Relaxed structures from a DFT study of N(CH3)3 adsorbed on Al-terminated γ-TiAl(110)

They can include metastable forms and reference structures, such as a clean host or a free molecule. Learned potentials proposed many of the starting structures, and made any amorphous part.

A slab (Al48C3H9NTi36), relaxed in rev-vdW-DF2 with the first 48 atoms held:
97
Lattice="12.1905 0 0 -4.0635 11.2331 0 0 0 25" pbc="T T F"
Al 0 1.404 6
Al 4.064 1.404 6
Al 8.127 1.404 6
Al 0 4.212 6
Al 4.064 4.212 6
Al 8.127 4.212 6
Al 0 7.021 6
Al 4.064 7.021 6
Al 8.127 7.021 6
Al 0 9.829 6
Al 4.064 9.829 6
Al 8.127 9.829 6
Ti 2.032 0 7.404
Ti 6.095 0 7.404
Ti 10.159 0 7.404
Ti 2.032 2.808 7.404
Ti 6.095 2.808 7.404
Ti 10.159 2.808 7.404
Ti -2.032 5.617 7.404
Ti 2.032 5.617 7.404
Ti 6.095 5.617 7.404
Ti -2.032 8.425 7.404
Ti 2.032 8.425 7.404
Ti 6.095 8.425 7.404
Al 0 1.404 8.808
Al 4.064 1.404 8.808
Al 8.127 1.404 8.808
Al 0 4.212 8.808
Al 4.064 4.212 8.808
Al 8.127 4.212 8.808
Al 0 7.021 8.808
Al 4.064 7.021 8.808
Al 8.127 7.021 8.808
Al 0 9.829 8.808
Al 4.064 9.829 8.808
Al 8.127 9.829 8.808
Ti 2.032 0 10.212
Ti 6.095 0 10.212
Ti 10.159 0 10.212
Ti 2.032 2.808 10.212
Ti 6.095 2.808 10.212
Ti 10.159 2.808 10.212
Ti -2.032 5.617 10.212
Ti 2.032 5.617 10.212
Ti 6.095 5.617 10.212
Ti -2.032 8.425 10.212
Ti 2.032 8.425 10.212
Ti 6.095 8.425 10.212
Al 0 1.404 11.641
Al 4.056 1.403 11.641
Al 8.135 1.404 11.642
Al 0.001 4.216 11.627
Al 4.061 4.206 11.637
Al 8.129 4.205 11.637
Al 0.002 7.023 11.634
Al 4.064 7.021 11.632
Al 8.125 7.018 11.634
Al -0.003 9.834 11.638
Al 4.067 9.836 11.639
Al 8.126 9.826 11.623
Ti 2.045 5.618 13.04
Ti 6.092 5.61 13.043
Ti 10.149 5.617 13.04
Ti -2.024 8.422 13.04
Ti 2.037 8.431 13.046
Ti 6.083 8.424 13.039
Ti 2.002 0.005 13.063
Ti 6.092 0.006 13.057
Ti 10.193 0.007 13.068
Ti 2.002 2.801 13.059
Ti 6.095 2.8 13.056
Ti 10.192 2.801 13.063
Al 0.001 4.243 14.326
Al 8.125 9.798 14.318
Al 4.047 1.402 14.369
Al 8.142 1.403 14.368
Al 4.059 4.205 14.363
Al 8.129 4.207 14.363
Al 0.004 7.024 14.357
Al 4.064 7.02 14.364
Al 8.123 7.017 14.358
Al -0.006 9.832 14.367
Al 4.071 9.837 14.368
Al 0.007 1.399 14.577
N 0.024 1.432 16.774
H 10.872 3.073 16.844
H 10.104 1.468 16.917
H 2.112 1.756 16.887
H 1.133 3.24 16.854
H 7.38 10.705 17.003
H -3.022 10.818 16.975
C 0.119 0.064 17.332
C 10.963 2.06 17.261
C 1.185 2.217 17.253
H 0.131 0.105 18.436
H 10.968 2.109 18.364
H 1.191 2.25 18.357

A slab (Al48C3H9NTi36), relaxed in rev-vdW-DF2 with the first 48 atoms held:
97
Lattice="12.1905 0 0 -4.0635 11.2331 0 0 0 25" pbc="T T F"
Al 0 1.404 6
Al 4.064 1.404 6
Al 8.127 1.404 6
Al 0 4.212 6
Al 4.064 4.212 6
Al 8.127 4.212 6
Al 0 7.021 6
Al 4.064 7.021 6
Al 8.127 7.021 6
Al 0 9.829 6
Al 4.064 9.829 6
Al 8.127 9.829 6
Ti 2.032 0 7.404
Ti 6.095 0 7.404
Ti 10.159 0 7.404
Ti 2.032 2.808 7.404
Ti 6.095 2.808 7.404
Ti 10.159 2.808 7.404
Ti -2.032 5.617 7.404
Ti 2.032 5.617 7.404
Ti 6.095 5.617 7.404
Ti -2.032 8.425 7.404
Ti 2.032 8.425 7.404
Ti 6.095 8.425 7.404
Al 0 1.404 8.808
Al 4.064 1.404 8.808
Al 8.127 1.404 8.808
Al 0 4.212 8.808
Al 4.064 4.212 8.808
Al 8.127 4.212 8.808
Al 0 7.021 8.808
Al 4.064 7.021 8.808
Al 8.127 7.021 8.808
Al 0 9.829 8.808
Al 4.064 9.829 8.808
Al 8.127 9.829 8.808
Ti 2.032 0 10.212
Ti 6.095 0 10.212
Ti 10.159 0 10.212
Ti 2.032 2.808 10.212
Ti 6.095 2.808 10.212
Ti 10.159 2.808 10.212
Ti -2.032 5.617 10.212
Ti 2.032 5.617 10.212
Ti 6.095 5.617 10.212
Ti -2.032 8.425 10.212
Ti 2.032 8.425 10.212
Ti 6.095 8.425 10.212
Al -0.002 1.402 11.634
Al 4.066 1.407 11.634
Al 8.127 1.404 11.632
Al 0 4.209 11.626
Al 4.061 4.22 11.638
Al 8.13 4.219 11.636
Al -0.001 7.021 11.64
Al 4.056 7.021 11.643
Al 8.134 7.022 11.641
Al 0.001 9.832 11.623
Al 4.06 9.821 11.639
Al 8.13 9.825 11.637
Ti 2.025 0.004 13.039
Ti 6.107 0.001 13.04
Ti 2.042 2.808 13.04
Ti 6.099 2.815 13.043
Ti 10.146 2.806 13.039
Ti 6.09 11.227 13.046
Ti -2.004 5.623 13.057
Ti 1.997 5.624 13.066
Ti 6.098 5.626 13.057
Ti -2.004 8.421 13.06
Ti 1.996 8.417 13.07
Ti 6.1 8.419 13.057
Al 0.001 4.182 14.325
Al 0.003 9.86 14.318
Al -0.004 1.401 14.357
Al 4.068 1.408 14.358
Al 8.127 1.405 14.364
Al 4.062 4.219 14.364
Al 8.133 4.219 14.363
Al 4.05 7.021 14.367
Al 8.146 7.024 14.372
Al 4.057 9.82 14.367
Al 8.134 9.828 14.367
Al -0.015 7.026 14.576
N -0.055 7 16.773
H -0.867 5.042 16.89
H 1.515 5.579 16.856
H -2.07 6.353 16.857
H 2.036 7.282 16.929
H -1.331 8.684 16.929
H 0.421 9.051 17.011
C -1.089 6.055 17.254
C 1.273 6.568 17.269
C -0.362 8.342 17.318
H -1.113 6.051 18.358
H 1.27 6.523 18.373
H -0.398 8.303 18.421
